Relaxed structures: Pa-3 MgSe2(100) on Pn-3m Ag2O(110)

3 cells of MgSe2(100) on 4 of Ag2O(110), with [011] along [001]; the film is strained by +3.8% and −2.1% in the plane and −0.4% along its normal. The learned potential PET-MAD placed the film on the substrate, for up to three pairs of terminations. DFT then relaxed up to 6 Å on each side of the interface, with the rest of the substrate held and the rest of the film rigid, and the same atoms of each slab alone.

The interface (112 Ag, 36 Mg, 56 O and 72 Se atoms), relaxed in r2SCAN+rVV10:
276
Lattice="-9.4571 0 0 -4.7286 -13.3744 0 0 0 53.76" pbc="T T F"
Ag -12.036 -13.361 6.64
Ag -7.308 -13.361 6.64
Ag -7.308 -6.674 6.64
Ag -2.579 -6.674 6.64
O -14.092 -13.357 7.309
O -9.364 -13.357 7.309
O -9.364 -6.67 7.309
O -4.635 -6.67 7.309
O -11.655 -10.014 7.396
O -6.927 -10.014 7.396
O -6.927 -3.327 7.396
O -2.198 -3.327 7.396
Ag -10.338 -11.546 7.585
Ag -5.609 -11.546 7.585
Ag -10.325 -8.492 7.573
Ag -5.596 -8.492 7.573
Ag -10.338 -4.859 7.585
Ag -5.609 -4.859 7.585
Ag -5.596 -1.805 7.573
Ag -0.868 -1.805 7.573
Ag -12.836 -10.015 9.055
Ag -8.107 -10.015 9.055
Ag -8.107 -3.328 9.055
Ag -3.379 -3.328 9.055
Ag -13.178 -13.368 9.22
Ag -8.45 -13.368 9.22
Ag -8.45 -6.681 9.22
Ag -3.721 -6.681 9.22
O -9.372 -10.019 10.702
O -4.643 -10.019 10.702
O -9.372 -3.332 10.702
O -4.643 -3.332 10.702
O -11.805 -13.362 10.786
O -7.077 -13.362 10.786
Ag -10.593 -11.688 10.757
Ag -5.864 -11.688 10.757
Ag -10.594 -8.35 10.764
Ag -5.866 -8.35 10.764
O -11.805 -6.674 10.786
O -7.077 -6.674 10.786
Ag -10.593 -5.001 10.757
Ag -5.864 -5.001 10.757
Ag -5.866 -1.663 10.764
Ag -1.137 -1.663 10.764
Ag -8.275 -10.031 12.439
Ag -3.546 -10.031 12.439
Ag -8.275 -6.687 12.439
Ag -3.546 -6.687 12.439
Ag -8.275 -3.344 12.439
Ag -3.546 -3.344 12.439
Ag -8.275 0 12.439
Ag -3.546 0 12.439
Ag -10.639 -11.703 14.11
Ag -5.911 -11.703 14.11
O -11.821 -10.031 14.11
O -7.093 -10.031 14.11
Ag -10.639 -8.359 14.11
Ag -5.911 -8.359 14.11
O -9.457 -6.687 14.11
O -4.729 -6.687 14.11
Ag -10.639 -5.015 14.11
Ag -5.911 -5.015 14.11
O -7.093 -3.344 14.11
O -2.364 -3.344 14.11
Ag -5.911 -1.672 14.11
Ag -1.182 -1.672 14.11
O -4.729 0 14.11
O 0 0 14.11
Ag -8.275 -10.031 15.782
Ag -3.546 -10.031 15.782
Ag -8.275 -6.687 15.782
Ag -3.546 -6.687 15.782
Ag -8.275 -3.344 15.782
Ag -3.546 -3.344 15.782
Ag -8.275 0 15.782
Ag -3.546 0 15.782
Ag -10.639 -11.703 17.454
Ag -5.911 -11.703 17.454
O -9.457 -10.031 17.454
O -4.729 -10.031 17.454
Ag -10.639 -8.359 17.454
Ag -5.911 -8.359 17.454
O -7.093 -6.687 17.454
O -2.364 -6.687 17.454
Ag -10.639 -5.015 17.454
Ag -5.911 -5.015 17.454
O -9.457 -3.344 17.454
O -4.729 -3.344 17.454
Ag -5.911 -1.672 17.454
Ag -1.182 -1.672 17.454
O -7.093 0 17.454
O -2.364 0 17.454
Ag -8.275 -10.031 19.126
Ag -3.546 -10.031 19.126
Ag -8.275 -6.687 19.126
Ag -3.546 -6.687 19.126
Ag -8.275 -3.344 19.126
Ag -3.546 -3.344 19.126
Ag -8.275 0 19.126
Ag -3.546 0 19.126
Ag -10.639 -11.703 20.798
Ag -5.911 -11.703 20.798
O -11.821 -10.031 20.798
O -7.093 -10.031 20.798
Ag -10.639 -8.359 20.798
Ag -5.911 -8.359 20.798
O -9.457 -6.687 20.798
O -4.729 -6.687 20.798
Ag -10.639 -5.015 20.798
Ag -5.911 -5.015 20.798
O -7.093 -3.344 20.798
O -2.364 -3.344 20.798
Ag -5.911 -1.672 20.798
Ag -1.182 -1.672 20.798
O -4.729 0 20.798
O 0 0 20.798
Ag -8.275 -10.031 22.47
Ag -3.546 -10.031 22.47
Ag -8.275 -6.687 22.47
Ag -3.546 -6.687 22.47
Ag -8.275 -3.344 22.47
Ag -3.546 -3.344 22.47
Ag -8.275 0 22.47
Ag -3.546 0 22.47
O -11.085 -13.216 23.363
O -6.617 -13.338 23.689
Ag -5.579 -1.746 23.843
Ag -0.898 -1.784 23.878
Ag -5.546 -11.619 24.018
Ag -10.182 -11.481 24.05
O -7.064 -6.713 24.102
Ag -5.963 -8.498 24.197
Ag -10.844 -5.073 24.202
Ag -5.879 -5.017 24.184
O -9.371 -3.592 24.228
Ag -10.718 -8.435 24.289
O -2.585 -6.783 24.278
O -4.506 -3.485 24.344
O -4.416 -9.921 24.385
O -9.066 -9.762 24.458
Ag -12.33 -13.36 25.064
Ag -3.308 -0.277 25.186
Ag -8.698 -6.675 25.388
Ag -4.136 -6.859 25.679
O -9.503 -0.291 25.889
Ag -12.737 -10.512 26.097
Ag -8.46 -3.633 26.133
Ag -3.522 -3.338 26.213
O -5.089 -0.508 26.194
Ag -8.317 -10.517 26.315
Ag -6.034 -12.286 26.888
O -10.094 -6.939 26.903
Ag -1.118 -1.841 26.866
O -5.73 -7.221 27.049
Ag -6.165 -2.105 26.981
Ag -10.582 -12.191 27.104
Ag -5.715 -9.492 27.07
Ag -10.967 -5.05 27.3
Ag -10.932 -8.742 27.404
Ag -6.488 -5.293 27.392
Ag -7.936 -7.823 27.682
Ag -8.337 -0.26 27.698
O -7.62 -11.602 28.046
O -11.628 -10.633 28
O -7.395 -3.475 28.003
O -2.261 -3.141 28.002
Ag -3.41 -0.516 27.969
Ag -3.845 -7.433 28.397
Se -4.012 -4.925 29.45
Se -5.01 -10.194 29.55
Se -9.498 -5.782 29.673
Se -8.566 -9.185 29.763
Se -4.91 -1.49 29.805
Mg -11.942 -11.171 29.873
Mg -7.37 -2.874 29.87
Mg -2.395 -2.734 29.944
Mg -7.363 -11.544 30.007
Se -8.312 -0.3 30.097
Mg -7.302 -7.031 30.639
Mg -11.75 -6.754 30.627
Se -1.159 -0.367 30.791
Se -9.691 -12.708 30.869
Se -4.913 -8.241 30.935
Se -10.622 -9.131 30.987
Se -5.862 -4.86 30.979
Se -9.601 -3.799 30.977
Se -12.974 -11.39 32.73
Se -7.314 -10.526 32.737
Se -3.425 -2.522 32.661
Se -7.291 -1.619 32.8
Se -8.305 -6.975 32.988
Se -2.547 -5.92 33.027
Mg -9.638 -9.282 33.538
Mg -4.968 -9.279 33.527
Mg -4.922 -4.668 33.525
Mg -4.942 -0.337 33.458
Mg -0.187 -0.28 33.462
Mg -9.596 -4.665 33.591
Se -7.29 -12.437 34.153
Se -11.079 -11.461 34.178
Se -12.022 -7.992 34.193
Se -6.278 -6.997 34.237
Se -7.241 -3.509 34.23
Se -1.584 -2.491 34.196
Se -8.668 -9.217 36.027
Se -3.94 -4.759 36.027
Se -8.668 -0.3 36.027
Se -4.919 -10.201 36.059
Se -9.648 -5.743 36.059
Se -4.919 -1.285 36.059
Mg -12.011 -11.447 36.723
Mg -7.279 -11.45 36.728
Mg -7.282 -6.989 36.723
Mg -2.55 -6.992 36.728
Mg -7.279 -2.533 36.728
Mg -2.554 -2.53 36.723
Se -9.646 -12.693 37.389
Se -10.611 -9.222 37.419
Se -4.918 -8.235 37.389
Se -5.883 -4.764 37.419
Se -9.646 -3.777 37.389
Se -1.154 -0.305 37.419
Se -12.982 -11.45 39.236
Se -8.253 -6.992 39.236
Se -3.525 -2.534 39.236
Se -7.278 -10.465 39.268
Se -2.55 -6.007 39.268
Se -7.278 -1.549 39.268
Mg -9.647 -9.222 39.933
Mg -4.914 -9.218 39.931
Mg -9.642 -4.76 39.931
Mg -4.919 -4.764 39.933
Mg -4.914 -0.302 39.931
Mg -0.19 -0.306 39.933
Se -7.283 -12.431 40.6
Se -11.038 -11.448 40.627
Se -12.011 -7.973 40.6
Se -6.31 -6.99 40.627
Se -7.282 -3.515 40.6
Se -1.581 -2.532 40.627
Se -8.668 -9.217 42.443
Se -3.94 -4.759 42.443
Se -8.668 -0.3 42.443
Se -4.919 -10.201 42.475
Se -9.648 -5.743 42.475
Se -4.919 -1.285 42.475
Mg -12.053 -11.449 43.184
Mg -7.268 -11.413 43.175
Mg -7.324 -6.991 43.184
Mg -2.539 -6.955 43.175
Mg -7.268 -2.497 43.175
Mg -2.596 -2.532 43.184
Se -9.657 -12.647 43.726
Se -4.928 -8.189 43.726
Se -9.656 -3.731 43.726
Se -10.633 -9.207 43.797
Se -5.904 -4.749 43.797
Se -1.176 -0.291 43.797
Se -12.923 -11.517 45.808
Se -7.236 -10.515 45.79
Se -8.195 -7.059 45.808
Se -2.507 -6.057 45.79
Se -3.466 -2.601 45.808
Se -7.236 -1.599 45.79
Mg -9.694 -9.335 46.214
Mg -4.811 -9.143 46.151
Mg -4.965 -4.877 46.214
Mg -9.54 -4.685 46.151
Mg -0.237 -0.419 46.214
Mg -4.811 -0.226 46.151
Se -7.215 -12.549 47.037
Se -11.943 -8.09 47.037
Se -7.214 -3.632 47.037
Se -10.926 -11.531 47.149
Se -6.197 -7.073 47.149
Se -1.469 -2.615 47.149

The strained slab of Pa-3 MgSe2(100) alone (36 Mg and 72 Se atoms), relaxed in r2SCAN+rVV10:
108
Lattice="-9.4571 0 0 -4.7286 -13.3744 0 0 0 30.72" pbc="T T F"
Se -8.571 -9.321 6.532
Se -3.842 -4.863 6.532
Se -8.571 -0.404 6.532
Se -4.839 -10.318 6.633
Se -9.568 -5.859 6.633
Se -4.839 -1.401 6.634
Mg -12.063 -11.59 7.474
Mg -7.161 -11.378 7.525
Mg -7.335 -7.132 7.474
Mg -11.89 -6.921 7.525
Mg -2.606 -2.674 7.474
Mg -7.161 -2.462 7.525
Se -9.606 -12.754 7.902
Se -10.564 -9.294 7.877
Se -4.878 -8.297 7.902
Se -5.835 -4.835 7.877
Se -9.606 -3.839 7.902
Se -1.107 -0.377 7.877
Se -12.999 -11.451 9.893
Se -8.27 -6.993 9.893
Se -3.542 -2.535 9.893
Se -7.285 -10.438 9.955
Se -2.556 -5.98 9.955
Se -7.285 -1.522 9.955
Mg -9.689 -9.23 10.499
Mg -4.907 -9.186 10.516
Mg -4.96 -4.772 10.499
Mg -9.635 -4.728 10.516
Mg -4.907 -0.27 10.516
Mg -0.232 -0.314 10.499
Se -7.281 -12.443 11.223
Se -12.009 -7.985 11.223
Se -7.28 -3.527 11.223
Se -11.043 -11.447 11.255
Se -6.315 -6.989 11.256
Se -1.586 -2.531 11.255
Se -8.689 -9.214 13.05
Se -3.96 -4.756 13.05
Se -8.689 -0.298 13.05
Se -4.939 -10.198 13.081
Se -9.668 -5.74 13.081
Se -4.939 -1.282 13.081
Mg -12.031 -11.444 13.746
Mg -7.302 -6.986 13.746
Mg -2.574 -2.528 13.746
Mg -7.299 -11.447 13.751
Mg -2.57 -6.989 13.751
Mg -7.299 -2.531 13.751
Se -9.666 -12.691 14.412
Se -10.632 -9.219 14.441
Se -4.938 -8.232 14.412
Se -5.903 -4.761 14.441
Se -9.666 -3.774 14.412
Se -1.175 -0.303 14.441
Se -13.002 -11.447 16.258
Se -7.299 -10.462 16.29
Se -8.274 -6.989 16.258
Se -2.57 -6.004 16.29
Se -3.545 -2.531 16.258
Se -7.298 -1.546 16.29
Mg -9.668 -9.219 16.956
Mg -4.934 -9.215 16.953
Mg -9.663 -4.757 16.953
Mg -4.939 -4.761 16.956
Mg -4.934 -0.299 16.953
Mg -0.211 -0.303 16.956
Se -7.303 -12.428 17.622
Se -11.059 -11.445 17.65
Se -12.032 -7.97 17.622
Se -6.33 -6.987 17.65
Se -7.303 -3.512 17.622
Se -1.602 -2.529 17.65
Se -4.939 -10.198 19.497
Se -8.689 -9.214 19.465
Se -9.668 -5.74 19.497
Se -3.96 -4.756 19.465
Se -4.939 -1.282 19.497
Se -8.689 -0.298 19.465
Mg -12.073 -11.446 20.206
Mg -7.288 -11.41 20.198
Mg -7.345 -6.988 20.206
Mg -2.56 -6.952 20.198
Mg -7.288 -2.494 20.198
Mg -2.616 -2.53 20.206
Se -9.677 -12.644 20.748
Se -4.948 -8.186 20.748
Se -9.677 -3.728 20.748
Se -10.653 -9.205 20.82
Se -5.925 -4.746 20.82
Se -1.196 -0.288 20.82
Se -12.944 -11.515 22.831
Se -7.256 -10.512 22.813
Se -8.215 -7.057 22.831
Se -2.528 -6.054 22.813
Se -3.487 -2.598 22.831
Se -7.256 -1.596 22.813
Mg -9.714 -9.332 23.236
Mg -4.831 -9.14 23.174
Mg -4.986 -4.874 23.236
Mg -9.56 -4.682 23.174
Mg -0.257 -0.416 23.236
Mg -4.831 -0.224 23.174
Se -7.235 -12.546 24.059
Se -11.964 -8.088 24.059
Se -7.235 -3.63 24.059
Se -10.947 -11.529 24.172
Se -6.218 -7.071 24.172
Se -1.489 -2.613 24.172
